Relaxed crystal structures

Na6Pt2Te3 (P6/mmm), relaxed in r2SCAN+rVV10:
{"group": "P6/mmm", "cell": {"a": 9.477, "c": 4.424}, "sites": [["Pt", "2c", "1/3", "2/3", 0], ["Te", "3f", 0.5, 0, 0], ["Na", "6m", 0.2166, 0.4332, 0.5]]}

Na3Cd14RhTe16 (C2), relaxed in r2SCAN+rVV10:
{"group": "C2", "cell": {"a": 18.449, "b": 13.091, "c": 13.09, "beta": 134.31}, "sites": [["Na", "2a", 0, 0, 0], ["Na", "4c", 0.0005, 0.0079, 0.7478], ["Cd", "2a", 0, 0.5047, 0], ["Cd", "2b", 0, 0.5079, 0.5], ["Cd", "4c", 0.0012, 0.7557, 0.7421], ["Cd", "4c", 0.002, 0.2574, 0.2658], ["Cd", "4c", 0.2432, 0.5096, 0.9958], ["Cd", "4c", 0.2458, 0.2551, 0.2513], ["Cd", "4c", 0.2473, 0.51, 0.4855], ["Cd", "4c", 0.2493, 0.7551, 0.2457], ["Rh", "2b", 0, 0.9872, 0.5], ["Te", "4c", 0.1187, 0.1244, 0.5146], ["Te", "4c", 0.1191, 0.3801, 0.2461], ["Te", "4c", 0.1193, 0.6357, 0.9949], ["Te", "4c", 0.1263, 0.3865, 0.7477], ["Te", "4c", 0.1275, 0.6305, 0.5028], ["Te", "4c", 0.1296, 0.1411, 0.9965], ["Te", "4c", 0.1326, 0.8855, 0.7504], ["Te", "4c", 0.1364, 0.8746, 0.2728]]}

Cu6PtTe6 (P-31m), relaxed in r2SCAN+rVV10:
{"group": "P-31m", "cell": {"a": 6.72, "c": 7.166}, "sites": [["Pt", "1a", 0, 0, 0], ["Te", "6k", 0.3374, 0, 0.222], ["Cu", "6k", 0.3205, 0, 0.5892]]}

Be8Hf9Te8 (P-3m1), relaxed in r2SCAN+rVV10:
{"group": "P-3m1", "cell": {"a": 7.544, "c": 10.488}, "sites": [["Hf", "1a", 0, 0, 0], ["Hf", "2c", 0, 0, 0.3343], ["Hf", "6i", 0.4969, 0.5031, 0.3448], ["Te", "6i", 0.1722, 0.8278, 0.1587], ["Te", "2d", "1/3", "2/3", 0.8253], ["Be", "6i", 0.164, 0.836, 0.505], ["Be", "2d", "1/3", "2/3", 0.4883]]}

Be12Hf13Te12 (Pmmn), relaxed in r2SCAN+rVV10:
{"group": "Pmmn", "origin": 2, "cell": {"a": 14.796, "b": 10.998, "c": 9.304}, "sites": [["Hf", "2a", 0.25, 0.25, 0.4619], ["Hf", "2a", 0.25, 0.25, 0.1332], ["Hf", "2b", 0.25, 0.75, 0.8559], ["Hf", "4f", 0.0012, 0.25, 0.1396], ["Hf", "4e", 0.25, 0.5856, 0.1389], ["Hf", "4e", 0.25, 0.4194, 0.8513], ["Hf", "8g", 0.0004, 0.5817, 0.1401], ["Te", "8g", 0.128, 0.0841, 0.3119], ["Te", "8g", 0.6235, 0.0837, 0.3122], ["Te", "4f", 0.8747, 0.25, 0.6905], ["Te", "4f", 0.3782, 0.25, 0.6872], ["Be", "8g", 0.1263, 0.0841, 0.0507], ["Be", "8g", 0.625, 0.0837, 0.0553], ["Be", "4f", 0.875, 0.25, 0.9468], ["Be", "4f", 0.3758, 0.25, 0.9428]]}

Be18Hf18TiTe18 (Pmm2), relaxed in r2SCAN+rVV10:
{"group": "Pmm2", "cell": {"a": 11.062, "b": 11.028, "c": 9.254}, "sites": [["Ti", "1a", 0, 0, 0.4641], ["Hf", "1a", 0, 0, 0.1376], ["Hf", "2e", 0.3332, 0, 0.1422], ["Hf", "2g", 0, 0.3347, 0.1433], ["Hf", "4i", 0.3337, 0.3342, 0.1439], ["Hf", "2g", 0, 0.1683, 0.8535], ["Hf", "1b", 0, 0.5, 0.8558], ["Hf", "4i", 0.3338, 0.1687, 0.8573], ["Hf", "2f", 0.333, 0.5, 0.8562], ["Te", "4i", 0.1639, 0.1654, 0.3137], ["Te", "2f", 0.1673, 0.5, 0.3111], ["Te", "2h", 0.5, 0.1667, 0.3114], ["Te", "1d", 0.5, 0.5, 0.3119], ["Te", "2e", 0.1702, 0, 0.6873], ["Te", "1c", 0.5, 0, 0.6886], ["Te", "4i", 0.1673, 0.3335, 0.6886], ["Te", "2h", 0.5, 0.3338, 0.6893], ["Be", "4i", 0.1658, 0.1662, 0.0533], ["Be", "2f", 0.1668, 0.5, 0.0539], ["Be", "2h", 0.5, 0.1667, 0.0541], ["Be", "1d", 0.5, 0.5, 0.0549], ["Be", "2e", 0.1672, 0, 0.945], ["Be", "1c", 0.5, 0, 0.9456], ["Be", "4i", 0.1667, 0.3335, 0.9467], ["Be", "2h", 0.5, 0.3337, 0.9468]]}

Be18ScHf17NbTe18 (Pmm2), relaxed in r2SCAN:
{"group": "Pmm2", "cell": {"a": 11.101, "b": 11.073, "c": 9.379}, "sites": [["Nb", "1a", 0, 0, 0.4643], ["Sc", "1a", 0, 0, 0.1399], ["Hf", "2e", 0.3334, 0, 0.1392], ["Hf", "2g", 0, 0.3356, 0.1413], ["Hf", "4i", 0.3339, 0.3343, 0.1419], ["Hf", "2g", 0, 0.169, 0.851], ["Hf", "1b", 0, 0.5, 0.8579], ["Hf", "4i", 0.3332, 0.1687, 0.8592], ["Hf", "2f", 0.3333, 0.5, 0.8579], ["Te", "4i", 0.1638, 0.1653, 0.3112], ["Te", "2f", 0.1674, 0.5, 0.3067], ["Te", "2h", 0.5, 0.1665, 0.3067], ["Te", "1d", 0.5, 0.5, 0.3078], ["Te", "2e", 0.1714, 0, 0.6889], ["Te", "1c", 0.5, 0, 0.6923], ["Te", "4i", 0.1676, 0.3337, 0.6924], ["Te", "2h", 0.5, 0.3337, 0.6931], ["Be", "4i", 0.165, 0.1667, 0.0528], ["Be", "2f", 0.1671, 0.5, 0.0529], ["Be", "2h", 0.5, 0.1666, 0.053], ["Be", "1d", 0.5, 0.5, 0.0541], ["Be", "2e", 0.1658, 0, 0.944], ["Be", "1c", 0.5, 0, 0.9453], ["Be", "4i", 0.1666, 0.3337, 0.9474], ["Be", "2h", 0.5, 0.3336, 0.9471]]}

Be18Zr19Te18 (Pmm2), relaxed in r2SCAN+rVV10:
{"group": "Pmm2", "cell": {"a": 11.194, "b": 11.189, "c": 9.325}, "sites": [["Zr", "1a", 0, 0, 0.465], ["Zr", "1a", 0, 0, 0.1371], ["Zr", "2e", 0.3331, 0, 0.1464], ["Zr", "2g", 0, 0.335, 0.1464], ["Zr", "4i", 0.3336, 0.3342, 0.1487], ["Zr", "2g", 0, 0.1684, 0.8469], ["Zr", "1b", 0, 0.5, 0.8501], ["Zr", "4i", 0.3344, 0.1694, 0.853], ["Zr", "2f", 0.3333, 0.5, 0.8515], ["Te", "4i", 0.1636, 0.1654, 0.312], ["Te", "2f", 0.1666, 0.5, 0.3091], ["Te", "2h", 0.5, 0.1667, 0.31], ["Te", "1d", 0.5, 0.5, 0.3114], ["Te", "2e", 0.1722, 0, 0.6893], ["Te", "1c", 0.5, 0, 0.6902], ["Te", "4i", 0.1677, 0.3334, 0.6888], ["Te", "2h", 0.5, 0.334, 0.6903], ["Be", "4i", 0.1657, 0.166, 0.051], ["Be", "2f", 0.1668, 0.5, 0.0525], ["Be", "2h", 0.5, 0.1668, 0.0535], ["Be", "1d", 0.5, 0.5, 0.0548], ["Be", "2e", 0.1687, 0, 0.9447], ["Be", "1c", 0.5, 0, 0.9463], ["Be", "4i", 0.1669, 0.3335, 0.9464], ["Be", "2h", 0.5, 0.3338, 0.9476]]}

Be18Zr19Te18 (Amm2), no spin, relaxed in r2SCAN+rVV10:
{"group": "Amm2", "cell": {"a": 11.198, "b": 11.208, "c": 18.922}, "sites": [["Zr", "2a", 0, 0, 0.213], ["Zr", "2a", 0, 0, 0.0611], ["Zr", "4d", 0, 0.3336, 0.0718], ["Zr", "4c", 0.3356, 0, 0.0699], ["Zr", "8f", 0.3351, 0.334, 0.0708], ["Zr", "4c", 0.1675, 0, 0.9217], ["Zr", "2b", 0.5, 0, 0.9241], ["Zr", "8f", 0.1701, 0.3322, 0.9258], ["Zr", "4e", 0.5, 0.3329, 0.9243], ["Te", "8f", 0.1664, 0.1655, 0.1515], ["Te", "4e", 0.5, 0.1671, 0.1507], ["Te", "4c", 0.1677, 0, 0.6522], ["Te", "2b", 0.5, 0, 0.6518], ["Te", "4d", 0, 0.1677, 0.8428], ["Te", "2a", 0, 0, 0.3561], ["Te", "8f", 0.3341, 0.1674, 0.8437], ["Te", "4c", 0.334, 0, 0.3448], ["Be", "8f", 0.1665, 0.1656, 0.0224], ["Be", "4e", 0.5, 0.1668, 0.0238], ["Be", "4c", 0.1682, 0, 0.5255], ["Be", "2b", 0.5, 0, 0.5248], ["Be", "4d", 0, 0.1716, 0.9692], ["Be", "2a", 0, 0, 0.4783], ["Be", "8f", 0.3335, 0.1663, 0.9711], ["Be", "4c", 0.3342, 0, 0.4719]]}

Be24Hf23Zr2Te24 (Pmm2), relaxed in r2SCAN+rVV10:
{"group": "Pmm2", "cell": {"a": 14.758, "b": 11.021, "c": 9.318}, "sites": [["Zr", "1a", 0, 0, 0.4648], ["Zr", "1a", 0, 0, 0.1374], ["Hf", "2e", 0.2495, 0, 0.1409], ["Hf", "1c", 0.5, 0, 0.1438], ["Hf", "2g", 0, 0.3355, 0.1399], ["Hf", "4i", 0.2508, 0.3343, 0.1422], ["Hf", "2h", 0.5, 0.3334, 0.1449], ["Hf", "2g", 0, 0.1688, 0.8517], ["Hf", "4i", 0.2513, 0.1694, 0.8582], ["Hf", "2h", 0.5, 0.1665, 0.8567], ["Hf", "1b", 0, 0.5, 0.8558], ["Hf", "2f", 0.2507, 0.5, 0.8564], ["Hf", "1d", 0.5, 0.5, 0.8567], ["Te", "4i", 0.1238, 0.1673, 0.3116], ["Te", "4i", 0.3747, 0.1664, 0.31], ["Te", "2f", 0.1253, 0.5, 0.3084], ["Te", "2f", 0.3755, 0.5, 0.3102], ["Te", "2e", 0.1295, 0, 0.6902], ["Te", "2e", 0.3758, 0, 0.6903], ["Te", "4i", 0.1262, 0.3336, 0.6889], ["Te", "4i", 0.3758, 0.3337, 0.6904], ["Be", "4i", 0.1247, 0.1666, 0.0511], ["Be", "4i", 0.3755, 0.1666, 0.0542], ["Be", "2f", 0.1255, 0.5, 0.0525], ["Be", "2f", 0.3755, 0.5, 0.0545], ["Be", "2e", 0.1262, 0, 0.9443], ["Be", "2e", 0.3754, 0, 0.946], ["Be", "4i", 0.1255, 0.3337, 0.9454], ["Be", "4i", 0.3756, 0.3335, 0.9465]]}
